Relaxed structures from a DFT study of S at the coincidence interface of Cu(111) with Al-terminated wurtzite AlN(0001)

They can include metastable forms and reference structures, such as a clean host or a free molecule. Learned potentials proposed many of the starting structures, and made any amorphous part.

A periodic cell (Al36Cu90N36S), relaxed in r2SCAN with the first 31 atoms held:
163
Lattice="8.849 2.1896 0 -6.3207 6.5687 0 0 0 24.834" pbc="T T T"
Al -0.415 1.695 21.163
Al 2.532 2.424 21.188
Al 5.483 3.158 21.188
Al -2.521 3.887 21.188
Al 0.422 4.62 21.188
Al 3.372 5.347 21.188
Al -4.635 6.074 21.163
Al -1.684 6.802 21.188
Al 1.267 7.54 21.163
N 2.532 8.752 21.696
N -2.098 2.185 21.773
N 0.848 2.913 21.769
N 1.684 5.836 21.773
N 4.638 6.561 21.769
N -3.369 7.286 21.773
N -0.419 8.024 21.769
N 3.796 3.643 21.854
N -1.261 5.103 21.875
Cu 6.308 2.039 23.657
Cu -1.423 2.164 23.677
Cu 3.806 2.225 23.672
Cu 1.15 2.269 23.657
Cu 2.563 4.343 23.672
Cu 5.019 4.361 23.672
Cu 1.365 6.432 23.677
Cu 3.929 6.621 23.657
Cu -3.725 6.712 23.677
Cu 2.532 8.752 23.653
Cu -0.07 4.348 23.751
Cu -2.51 4.449 23.751
Cu -1.202 6.512 23.751
Cu 5.042 1.442 0.899
Cu -0.019 1.45 0.854
Cu 2.501 1.488 0.881
Cu -1.271 3.619 0.936
Cu 3.796 3.641 0.904
Cu 6.308 3.596 0.881
Cu 1.269 3.662 0.898
Cu 0.028 5.833 0.936
Cu 2.579 5.839 0.88
Cu 5.077 5.82 0.898
Cu -5.044 5.851 0.854
Cu -2.539 5.851 0.936
Cu 1.28 8.002 0.855
Cu 1.262 0.713 2.947
Cu 7.588 2.901 2.946
Cu 2.531 7.287 2.946
Cu -2.529 2.895 2.971
Cu 0.007 2.9 2.964
Cu 2.527 2.908 2.963
Cu 5.056 2.901 2.962
Cu -3.796 5.091 2.964
Cu -1.262 5.094 2.979
Cu 1.275 5.098 2.971
Cu 3.798 5.095 2.963
Cu -2.535 7.29 2.972
Cu 0.001 7.29 2.964
Cu -1.265 2.175 5.022
Cu 1.266 2.169 5.018
Cu 3.79 2.174 5.022
Cu 6.32 2.176 5.018
Cu -2.533 4.364 5.029
Cu -0.001 4.359 5.029
Cu 2.529 4.362 5.02
Cu 5.053 4.36 5.021
Cu -3.794 6.55 5.024
Cu -1.263 6.553 5.03
Cu 1.259 6.552 5.022
Cu 3.786 6.551 5.018
Cu 2.526 8.742 5.008
Cu -0.003 1.443 7.075
Cu 2.534 1.439 7.077
Cu 5.048 1.441 7.082
Cu -1.273 3.636 7.098
Cu 1.265 3.627 7.081
Cu 3.788 3.628 7.086
Cu 6.31 3.634 7.075
Cu -5.059 5.814 7.075
Cu -2.524 5.816 7.1
Cu -0.009 5.809 7.099
Cu 2.522 5.807 7.075
Cu 5.05 5.812 7.082
Cu 1.256 8.007 7.074
Cu 1.275 0.706 9.094
Cu -2.539 2.894 9.15
Cu 0.006 2.919 9.132
Cu 2.536 2.894 9.146
Cu 5.044 2.907 9.146
Cu 7.568 2.909 9.093
Cu -3.786 5.063 9.134
Cu 1.261 5.08 9.15
Cu 3.778 5.074 9.146
Cu -0.033 7.273 9.133
Cu 2.513 7.255 9.093
Cu -1.27 5.084 9.207
Cu -2.533 7.278 9.153
Cu -1.282 2.21 11.188
Cu 1.277 2.167 11.184
Cu 6.306 2.182 11.181
Cu -3.756 6.531 11.194
Cu 1.225 6.512 11.188
Cu 3.774 6.526 11.184
Cu 3.799 2.164 11.286
Cu -0.001 4.343 11.324
Cu 2.514 4.344 11.286
Cu -2.55 4.356 11.327
Cu 5.047 4.367 11.282
Cu -1.262 6.559 11.326
S -6.316 6.564 11.423
Al 2.978 0.74 13.592
Al 0.837 2.929 13.593
Al 3.794 3.642 13.57
Al -4.192 4.372 13.593
Al 6.717 4.384 13.591
Al -1.26 5.1 13.597
Al 1.692 5.8 13.591
Al -0.429 8.004 13.593
Al 2.531 8.752 13.742
N -0.434 1.712 14.246
N 2.525 2.431 14.248
N 5.479 3.146 14.247
N 3.383 5.348 14.248
N -4.612 6.08 14.246
N 1.262 7.513 14.245
N -2.522 3.89 14.264
N 0.419 4.615 14.264
N -1.679 6.798 14.263
Al 5.479 3.155 16.149
Al 3.376 5.344 16.15
Al -0.425 1.709 16.159
Al 2.532 2.428 16.15
Al -2.526 3.888 16.16
Al 0.423 4.613 16.16
Al -4.618 6.075 16.159
Al -1.68 6.804 16.16
Al 1.26 7.522 16.159
N 2.531 8.751 16.742
N 0.848 2.913 16.771
N 3.795 3.642 16.765
N 6.738 4.374 16.77
N -1.261 5.102 16.774
N 1.69 5.825 16.77
N 4.638 6.559 16.77
N -3.363 7.296 16.77
N -0.42 8.023 16.77
Al 0.849 2.914 18.671
Al 3.796 3.643 18.662
Al 6.742 4.375 18.67
Al -1.261 5.102 18.668
Al 1.688 5.829 18.67
Al 4.638 6.559 18.671
Al -3.364 7.293 18.67
Al -0.421 8.024 18.671
Al 2.531 8.752 18.659
N -0.419 1.7 19.257
N 2.538 2.429 19.285
N 5.475 3.16 19.285
N -2.523 3.891 19.288
N 0.419 4.616 19.288
N 3.373 5.339 19.285
N -4.629 6.075 19.257
N -1.68 6.801 19.288
N 1.265 7.533 19.257

A periodic cell (Al36Cu90N36S), relaxed in r2SCAN with the first 31 atoms held:
163
Lattice="8.849 2.1896 0 -6.3207 6.5687 0 0 0 24.834" pbc="T T T"
Al -0.415 1.695 21.163
Al 2.532 2.424 21.188
Al 5.483 3.158 21.188
Al -2.521 3.887 21.188
Al 0.422 4.62 21.188
Al 3.372 5.347 21.188
Al -4.635 6.074 21.163
Al -1.684 6.802 21.188
Al 1.267 7.54 21.163
N 2.532 8.752 21.696
N -2.098 2.185 21.773
N 0.848 2.913 21.769
N 1.684 5.836 21.773
N 4.638 6.561 21.769
N -3.369 7.286 21.773
N -0.419 8.024 21.769
N 3.796 3.643 21.854
N -1.261 5.103 21.875
Cu 6.308 2.039 23.657
Cu -1.423 2.164 23.677
Cu 3.806 2.225 23.672
Cu 1.15 2.269 23.657
Cu 2.563 4.343 23.672
Cu 5.019 4.361 23.672
Cu 1.365 6.432 23.677
Cu 3.929 6.621 23.657
Cu -3.725 6.712 23.677
Cu 2.532 8.752 23.653
Cu -0.07 4.348 23.751
Cu -2.51 4.449 23.751
Cu -1.202 6.512 23.751
Cu -0.042 1.494 0.853
Cu 2.477 1.527 0.876
Cu 5.02 1.481 0.899
Cu 6.285 3.636 0.882
Cu -1.295 3.66 0.937
Cu 1.247 3.7 0.9
Cu 3.773 3.68 0.903
Cu -5.064 5.888 0.854
Cu -2.561 5.891 0.931
Cu 0.009 5.872 0.937
Cu 2.556 5.88 0.882
Cu 5.052 5.859 0.9
Cu 1.257 8.042 0.856
Cu 1.216 0.794 2.942
Cu 7.543 2.981 2.943
Cu 2.486 7.365 2.945
Cu -2.575 2.972 2.968
Cu -0.038 2.981 2.967
Cu 2.485 2.982 2.965
Cu 5.011 2.978 2.965
Cu -3.838 5.17 2.962
Cu -1.306 5.173 2.978
Cu 1.234 5.172 2.973
Cu 3.751 5.169 2.96
Cu -2.579 7.368 2.968
Cu -0.042 7.367 2.964
Cu -0.07 0.099 5.005
Cu -1.331 2.288 5.017
Cu 1.2 2.286 5.018
Cu 3.729 2.285 5.031
Cu 6.256 2.289 5.017
Cu -2.594 4.474 5.026
Cu -0.064 4.477 5.036
Cu 2.464 4.471 5.029
Cu 4.985 4.476 5.019
Cu -3.861 6.668 5.014
Cu -1.33 6.668 5.029
Cu 1.196 6.662 5.019
Cu 3.722 6.662 5.003
Cu -5.149 5.953 7.05
Cu -0.092 1.591 7.069
Cu 2.445 1.591 7.081
Cu 4.974 1.588 7.099
Cu -1.355 3.779 7.093
Cu 1.178 3.782 7.095
Cu 3.708 3.779 7.088
Cu 6.218 3.783 7.071
Cu -2.621 5.969 7.085
Cu -0.096 5.973 7.1
Cu 2.44 5.966 7.076
Cu 4.96 5.969 7.076
Cu 1.166 8.151 7.074
Cu 1.163 0.855 9.068
Cu -2.66 3.093 9.135
Cu -0.1 3.082 9.124
Cu 2.44 3.077 9.129
Cu 7.448 3.082 9.098
Cu -3.915 5.259 9.137
Cu 1.162 5.303 9.142
Cu 3.679 5.27 9.146
Cu 2.409 7.464 9.122
Cu 4.939 3.089 9.156
Cu -1.389 5.271 9.155
Cu -2.631 7.456 9.155
Cu -0.124 7.461 9.185
Cu -0.128 0.208 11.129
Cu -1.44 2.411 11.161
Cu 2.416 4.605 11.242
Cu -0.18 4.711 11.233
Cu -3.916 6.737 11.176
Cu 3.63 6.787 11.237
Cu 3.689 2.38 11.255
Cu 6.211 2.43 11.254
Cu -2.681 4.59 11.287
Cu 4.919 4.6 11.292
Cu 1.131 6.819 11.288
S 0.96 2.646 11.426
Cu -1.423 6.808 11.358
Al 3.847 3.602 13.582
Al 6.751 4.308 13.59
Al -1.24 5.059 13.59
Al 1.726 5.774 13.592
Al 4.676 6.512 13.578
Al -3.295 7.244 13.598
Al -0.376 7.959 13.601
Al 2.56 8.664 13.617
Al 0.876 2.842 13.736
N -0.406 1.622 14.248
N 2.584 2.376 14.249
N -2.492 3.832 14.247
N 0.45 4.563 14.245
N -4.586 6.035 14.243
N 5.512 3.092 14.261
N 3.409 5.298 14.254
N -1.635 6.751 14.271
N 1.298 7.466 14.269
Al -2.505 3.85 16.149
Al -0.407 1.649 16.16
Al 2.57 2.388 16.157
Al 5.505 3.117 16.157
Al 0.444 4.584 16.155
Al 3.398 5.31 16.153
Al -4.604 6.041 16.152
Al -1.654 6.769 16.164
Al 1.288 7.491 16.168
N 0.871 2.874 16.748
N 3.821 3.61 16.77
N 6.762 4.34 16.769
N -1.24 5.065 16.769
N 1.711 5.789 16.773
N 4.66 6.527 16.767
N -3.341 7.258 16.77
N -0.397 7.988 16.778
N 2.555 8.712 16.763
Al 0.861 2.894 18.663
Al 3.809 3.625 18.665
Al 6.755 4.358 18.67
Al -1.249 5.082 18.665
Al 1.699 5.809 18.672
Al 4.651 6.541 18.669
Al -3.352 7.272 18.671
Al -0.408 8.005 18.676
Al 2.545 8.731 18.666
N -0.407 1.684 19.256
N 2.548 2.412 19.282
N 5.487 3.144 19.286
N -2.512 3.874 19.287
N 0.43 4.596 19.284
N 3.385 5.322 19.286
N -4.616 6.056 19.261
N -1.668 6.782 19.288
N 1.276 7.514 19.261

A periodic cell (Al36Cu90N36S), relaxed in r2SCAN with the first 31 atoms held:
163
Lattice="8.849 2.1896 0 -6.3207 6.5687 0 0 0 24.834" pbc="T T T"
Al -0.415 1.695 21.163
Al 2.532 2.424 21.188
Al 5.483 3.158 21.188
Al -2.521 3.887 21.188
Al 0.422 4.62 21.188
Al 3.372 5.347 21.188
Al -4.635 6.074 21.163
Al -1.684 6.802 21.188
Al 1.267 7.54 21.163
N 2.532 8.752 21.696
N -2.098 2.185 21.773
N 0.848 2.913 21.769
N 1.684 5.836 21.773
N 4.638 6.561 21.769
N -3.369 7.286 21.773
N -0.419 8.024 21.769
N 3.796 3.643 21.854
N -1.261 5.103 21.875
Cu 6.308 2.039 23.657
Cu -1.423 2.164 23.677
Cu 3.806 2.225 23.672
Cu 1.15 2.269 23.657
Cu 2.563 4.343 23.672
Cu 5.019 4.361 23.672
Cu 1.365 6.432 23.677
Cu 3.929 6.621 23.657
Cu -3.725 6.712 23.677
Cu 2.532 8.752 23.653
Cu -0.07 4.348 23.751
Cu -2.51 4.449 23.751
Cu -1.202 6.512 23.751
Cu 0.006 1.411 0.855
Cu 2.526 1.448 0.885
Cu 5.065 1.404 0.901
Cu -1.246 3.577 0.934
Cu 1.293 3.621 0.897
Cu 3.821 3.602 0.902
Cu 6.335 3.555 0.881
Cu -5.018 5.812 0.856
Cu -2.513 5.811 0.938
Cu 0.053 5.792 0.933
Cu 2.6 5.8 0.878
Cu 5.103 5.777 0.897
Cu 1.303 7.96 0.853
Cu 1.308 0.637 2.948
Cu 7.635 2.822 2.945
Cu 2.579 7.207 2.945
Cu -2.483 2.814 2.97
Cu 0.052 2.824 2.966
Cu 2.575 2.83 2.961
Cu 5.103 2.825 2.965
Cu -3.747 5.009 2.962
Cu -1.214 5.015 2.979
Cu 1.321 5.019 2.971
Cu 3.842 5.016 2.96
Cu -2.485 7.21 2.973
Cu 0.049 7.212 2.963
Cu -1.198 2.058 5.021
Cu 1.334 2.059 5.019
Cu 3.857 2.056 5.017
Cu 6.388 2.063 5.021
Cu -2.459 4.245 5.028
Cu 0.067 4.245 5.038
Cu 2.593 4.243 5.022
Cu 5.118 4.248 5.023
Cu -3.726 6.433 5.011
Cu -1.193 6.437 5.031
Cu 1.33 6.436 5.019
Cu 3.856 6.433 5.016
Cu 2.594 8.627 5.008
Cu 0.088 1.29 7.074
Cu 2.618 1.276 7.074
Cu 5.134 1.293 7.074
Cu -1.181 3.472 7.111
Cu 1.352 3.472 7.099
Cu 3.877 3.463 7.073
Cu 6.401 3.487 7.088
Cu -4.963 5.665 7.057
Cu -2.437 5.664 7.088
Cu 0.088 5.661 7.102
Cu 2.615 5.653 7.074
Cu 5.15 5.663 7.084
Cu 1.346 7.858 7.069
Cu 1.383 0.506 9.125
Cu 2.637 2.679 9.132
Cu 5.156 2.71 9.147
Cu 7.692 2.724 9.118
Cu -3.683 4.89 9.129
Cu 1.363 4.897 9.148
Cu 3.916 4.863 9.107
Cu 0.077 7.111 9.108
Cu 2.64 7.092 9.068
Cu -2.417 2.708 9.191
Cu 0.12 2.705 9.16
Cu -1.173 4.893 9.176
Cu -2.421 7.085 9.156
Cu 2.653 8.496 11.135
Cu 6.443 1.973 11.182
Cu 2.697 4.017 11.207
Cu -3.661 6.286 11.242
Cu -1.138 6.329 11.246
Cu 3.979 6.308 11.152
Cu -1.11 1.901 11.275
Cu 1.406 1.881 11.264
Cu 3.948 1.913 11.3
Cu -2.392 4.119 11.349
Cu 0.09 4.07 11.274
Cu 5.196 4.129 11.293
S 1.62 6.079 11.425
Al -0.036 0.082 13.617
Al 2.924 0.786 13.579
Al 5.842 1.518 13.601
Al -2.152 2.239 13.601
Al 0.812 2.953 13.588
Al 3.771 3.687 13.58
Al -4.214 4.44 13.59
Al -1.294 5.141 13.592
Al 1.665 5.9 13.735
N 0.397 4.662 14.245
N 3.365 5.402 14.241
N -4.666 6.134 14.244
N -0.462 1.766 14.267
N 2.5 2.482 14.254
N 5.444 3.213 14.267
N -2.551 3.939 14.265
N -1.713 6.847 14.251
N 1.223 7.613 14.251
Al -0.444 1.74 16.166
Al 2.511 2.463 16.153
Al 5.456 3.197 16.161
Al -2.545 3.924 16.161
Al 0.4 4.644 16.156
Al 3.366 5.382 16.151
Al -4.651 6.115 16.152
Al -1.703 6.841 16.152
Al 1.239 7.588 16.163
N 1.67 5.869 16.747
N -0.015 0.033 16.763
N 2.936 0.76 16.767
N 5.875 1.492 16.772
N -2.129 2.221 16.778
N 0.829 2.95 16.773
N 3.772 3.68 16.77
N -4.229 4.409 16.769
N -1.279 5.138 16.769
Al -0.006 0.014 18.666
Al 2.945 0.742 18.668
Al 5.887 1.475 18.672
Al -2.117 2.206 18.675
Al 0.839 2.934 18.673
Al 3.783 3.663 18.665
Al -4.221 4.391 18.67
Al -1.271 5.123 18.665
Al 1.677 5.851 18.661
N -0.428 1.72 19.262
N 2.528 2.446 19.285
N 5.464 3.179 19.287
N -2.532 3.911 19.288
N 0.411 4.636 19.284
N 3.362 5.359 19.282
N -4.637 6.093 19.261
N -1.69 6.819 19.287
N 1.254 7.551 19.256

A periodic cell (Al36Cu90N36S), relaxed in r2SCAN with the first 31 atoms held:
163
Lattice="8.849 2.1896 0 -6.3207 6.5687 0 0 0 24.834" pbc="T T T"
Al -0.415 1.695 21.163
Al 2.532 2.424 21.188
Al 5.483 3.158 21.188
Al -2.521 3.887 21.188
Al 0.422 4.62 21.188
Al 3.372 5.347 21.188
Al -4.635 6.074 21.163
Al -1.684 6.802 21.188
Al 1.267 7.54 21.163
N 2.532 8.752 21.696
N -2.098 2.185 21.773
N 0.848 2.913 21.769
N 1.684 5.836 21.773
N 4.638 6.561 21.769
N -3.369 7.286 21.773
N -0.419 8.024 21.769
N 3.796 3.643 21.854
N -1.261 5.103 21.875
Cu 6.308 2.039 23.657
Cu -1.423 2.164 23.677
Cu 3.806 2.225 23.672
Cu 1.15 2.269 23.657
Cu 2.563 4.343 23.672
Cu 5.019 4.361 23.672
Cu 1.365 6.432 23.677
Cu 3.929 6.621 23.657
Cu -3.725 6.712 23.677
Cu 2.532 8.752 23.653
Cu -0.07 4.348 23.751
Cu -2.51 4.449 23.751
Cu -1.202 6.512 23.751
Cu -0.019 1.518 0.855
Cu 5.045 1.509 0.896
Cu 2.503 1.554 0.875
Cu -1.271 3.688 0.938
Cu 1.272 3.728 0.899
Cu 3.798 3.706 0.904
Cu 6.308 3.663 0.885
Cu -5.039 5.916 0.853
Cu -2.536 5.916 0.931
Cu 0.034 5.901 0.934
Cu 2.583 5.908 0.881
Cu 5.076 5.884 0.9
Cu 1.282 8.069 0.858
Cu 1.265 0.847 2.942
Cu 7.59 3.033 2.948
Cu 2.537 7.418 2.945
Cu -2.527 3.024 2.967
Cu 0.009 3.034 2.966
Cu 2.533 3.036 2.964
Cu 5.06 3.03 2.965
Cu -3.792 5.223 2.961
Cu -1.256 5.228 2.976
Cu 1.284 5.228 2.968
Cu 3.803 5.221 2.962
Cu -2.531 7.422 2.964
Cu 0.007 7.421 2.963
Cu 0.004 0.173 5.007
Cu -1.262 2.363 5.018
Cu 1.272 2.362 5.017
Cu 3.8 2.364 5.026
Cu 6.326 2.363 5.027
Cu 2.538 4.549 5.026
Cu 5.061 4.549 5.021
Cu -2.522 4.551 5.015
Cu 0.011 4.556 5.024
Cu -3.79 6.744 5.015
Cu -1.26 6.749 5.028
Cu 1.269 6.744 5.018
Cu 3.793 6.738 5.012
Cu -0.002 1.69 7.067
Cu 2.54 1.691 7.078
Cu 5.063 1.696 7.102
Cu -1.252 3.886 7.079
Cu 1.271 3.881 7.081
Cu 3.804 3.886 7.087
Cu 6.322 3.883 7.085
Cu -5.058 6.063 7.068
Cu -2.521 6.056 7.072
Cu 0 6.077 7.092
Cu 2.526 6.07 7.078
Cu 5.065 6.069 7.067
Cu 1.267 8.256 7.086
Cu 1.266 1.01 9.1
Cu 3.803 0.972 9.115
Cu -2.506 3.219 9.123
Cu 0.014 3.216 9.137
Cu 2.542 3.206 9.11
Cu 5.063 3.211 9.147
Cu 7.577 3.217 9.127
Cu -3.789 5.384 9.125
Cu 1.258 5.406 9.138
Cu 3.803 5.429 9.116
Cu 2.515 7.586 9.14
Cu -1.253 5.392 9.171
Cu -0.002 7.592 9.177
Cu 0.016 0.388 11.169
Cu 1.29 2.526 11.16
Cu -1.216 2.574 11.229
Cu 2.462 4.861 11.207
Cu 5.153 4.873 11.242
Cu -3.805 6.888 11.161
Cu 3.772 6.96 11.226
Cu 6.351 2.569 11.268
Cu 0.024 4.719 11.302
Cu -2.519 4.781 11.277
Cu -1.241 6.883 11.277
Cu 1.243 6.991 11.326
S 3.827 3.015 11.447
Al 0.8 2.828 13.603
Al 6.74 4.293 13.585
Al -1.273 5.036 13.583
Al 1.685 5.74 13.587
Al 4.648 6.472 13.581
Al -3.391 7.187 13.629
Al -0.375 7.929 13.597
Al 2.535 8.648 13.618
Al 3.79 3.527 13.727
N 3.376 5.252 14.24
N -1.683 6.748 14.24
N -0.434 1.6 14.258
N 2.493 2.328 14.256
N 5.496 3.063 14.254
N -2.523 3.81 14.255
N 0.411 4.539 14.25
N -4.637 5.972 14.273
N 1.283 7.435 14.276
Al -0.426 1.637 16.16
Al 2.512 2.36 16.161
Al 5.493 3.095 16.16
Al -2.528 3.832 16.152
Al 0.418 4.561 16.152
Al 3.371 5.29 16.152
Al -4.636 6.009 16.17
Al -1.682 6.757 16.151
Al 1.27 7.471 16.171
N 3.793 3.58 16.748
N 0.837 2.862 16.771
N 6.74 4.323 16.772
N -1.266 5.055 16.764
N 1.688 5.767 16.773
N 4.635 6.497 16.774
N -3.368 7.235 16.768
N -0.418 7.966 16.774
N 2.529 8.697 16.772
Al 0.844 2.886 18.672
Al 3.794 3.611 18.657
Al 6.743 4.348 18.671
Al -1.263 5.075 18.662
Al 1.686 5.797 18.672
Al 4.637 6.526 18.674
Al -3.366 7.26 18.671
Al -0.422 7.992 18.674
Al 2.53 8.723 18.672
N -0.421 1.674 19.262
N 2.535 2.401 19.28
N 5.474 3.134 19.282
N -2.522 3.865 19.287
N 0.415 4.59 19.287
N 3.372 5.308 19.284
N -4.629 6.045 19.261
N -1.681 6.773 19.288
N 1.263 7.503 19.262

A periodic cell (Al36Cu90N36S), relaxed in r2SCAN with the first 31 atoms held:
163
Lattice="8.849 2.1896 0 -6.3207 6.5687 0 0 0 24.834" pbc="T T T"
Al -0.415 1.695 21.163
Al 2.532 2.424 21.188
Al 5.483 3.158 21.188
Al -2.521 3.887 21.188
Al 0.422 4.62 21.188
Al 3.372 5.347 21.188
Al -4.635 6.074 21.163
Al -1.684 6.802 21.188
Al 1.267 7.54 21.163
N 2.532 8.752 21.696
N -2.098 2.185 21.773
N 0.848 2.913 21.769
N 1.684 5.836 21.773
N 4.638 6.561 21.769
N -3.369 7.286 21.773
N -0.419 8.024 21.769
N 3.796 3.643 21.854
N -1.261 5.103 21.875
Cu 6.308 2.039 23.657
Cu -1.423 2.164 23.677
Cu 3.806 2.225 23.672
Cu 1.15 2.269 23.657
Cu 2.563 4.343 23.672
Cu 5.019 4.361 23.672
Cu 1.365 6.432 23.677
Cu 3.929 6.621 23.657
Cu -3.725 6.712 23.677
Cu 2.532 8.752 23.653
Cu -0.07 4.348 23.751
Cu -2.51 4.449 23.751
Cu -1.202 6.512 23.751
Cu -0.085 1.486 0.852
Cu 2.434 1.52 0.876
Cu 4.977 1.473 0.898
Cu 6.241 3.631 0.876
Cu -1.337 3.657 0.934
Cu 1.207 3.694 0.902
Cu 3.731 3.672 0.905
Cu -5.11 5.883 0.854
Cu -2.606 5.884 0.93
Cu -0.038 5.863 0.939
Cu 2.512 5.872 0.885
Cu 5.008 5.852 0.896
Cu 1.214 8.035 0.855
Cu 1.135 0.781 2.945
Cu 7.456 2.967 2.939
Cu 2.399 7.349 2.942
Cu -2.659 2.962 2.96
Cu -0.121 2.969 2.962
Cu 2.403 2.97 2.967
Cu 4.929 2.966 2.964
Cu -3.926 5.158 2.954
Cu -1.392 5.16 2.98
Cu 1.147 5.158 2.975
Cu 3.667 5.157 2.962
Cu -0.129 7.35 2.966
Cu -2.662 7.354 2.971
Cu -1.458 2.271 5.005
Cu 1.079 2.267 5.014
Cu 3.608 2.268 5.03
Cu 6.129 2.265 5.016
Cu 8.654 2.265 4.989
Cu -2.724 4.461 5.021
Cu -0.19 4.459 5.03
Cu 2.342 4.454 5.029
Cu 4.864 4.46 5.015
Cu -3.98 6.644 5.022
Cu -1.455 6.647 5.043
Cu 1.07 6.643 5.026
Cu 3.596 6.649 5.004
Cu -0.257 1.554 7.035
Cu 2.28 1.564 7.082
Cu 4.8 1.565 7.106
Cu -1.526 3.759 7.077
Cu 1.018 3.757 7.077
Cu 3.544 3.755 7.091
Cu 6.056 3.752 7.06
Cu -5.324 5.946 7.058
Cu -2.78 5.94 7.113
Cu -0.256 5.943 7.116
Cu 2.282 5.945 7.078
Cu 4.786 5.951 7.066
Cu 1.005 8.13 7.071
Cu 0.936 0.855 9.108
Cu -0.29 3.024 9.06
Cu -2.878 3.051 9.093
Cu 2.226 3.055 9.143
Cu 7.257 3.069 9.097
Cu -4.152 5.25 9.121
Cu 0.991 5.242 9.134
Cu 2.193 7.427 9.135
Cu 3.465 0.857 9.167
Cu 4.73 3.053 9.162
Cu -1.566 5.232 9.178
Cu 3.476 5.243 9.161
Cu -0.316 7.452 9.165
Cu 0.907 2.326 11.149
Cu -1.632 2.376 11.122
Cu 8.438 2.376 11.16
Cu -3.086 4.551 11.203
Cu -4.226 6.739 11.25
Cu 3.381 2.384 11.306
Cu 5.963 2.404 11.253
Cu 2.174 4.523 11.278
Cu 4.694 4.546 11.269
Cu 0.865 6.723 11.261
Cu 3.331 6.739 11.293
Cu -1.701 6.886 11.316
S -0.808 4.702 11.447
Al 0.987 2.857 13.623
Al 3.892 3.596 13.595
Al -4.128 4.321 13.584
Al 6.817 4.287 13.601
Al 1.818 5.788 13.594
Al -6.21 6.511 13.596
Al -3.263 7.25 13.592
Al -0.317 7.958 13.597
Al -1.147 5.019 13.738
N -0.323 1.659 14.236
N -2.443 3.814 14.247
N -1.583 6.738 14.246
N 2.651 2.369 14.278
N 5.567 3.085 14.264
N 0.557 4.561 14.264
N 3.481 5.295 14.272
N -4.529 6.031 14.253
N 1.366 7.486 14.256
Al -0.351 1.664 16.15
Al 2.61 2.388 16.169
Al 5.546 3.114 16.16
Al -2.469 3.839 16.156
Al 0.514 4.576 16.166
Al 3.445 5.31 16.164
Al -4.563 6.042 16.157
Al -1.616 6.771 16.159
Al 1.335 7.498 16.159
N -1.193 5.06 16.749
N -2.041 2.145 16.767
N 0.918 2.874 16.772
N 3.864 3.61 16.779
N -4.145 4.339 16.775
N 1.759 5.799 16.778
N -6.253 6.531 16.76
N -3.297 7.254 16.776
N -0.357 7.983 16.772
Al -2.069 2.166 18.669
Al 0.885 2.893 18.673
Al 3.833 3.624 18.67
Al -4.175 4.352 18.674
Al -1.224 5.081 18.658
Al 1.724 5.813 18.675
Al -6.283 6.545 18.664
Al -3.329 7.271 18.674
Al -0.385 8.003 18.673
N -0.386 1.684 19.261
N 2.572 2.41 19.287
N 5.511 3.142 19.286
N -2.488 3.873 19.284
N 0.452 4.599 19.283
N 3.407 5.323 19.289
N -4.597 6.057 19.262
N -1.646 6.779 19.286
N 1.297 7.517 19.261
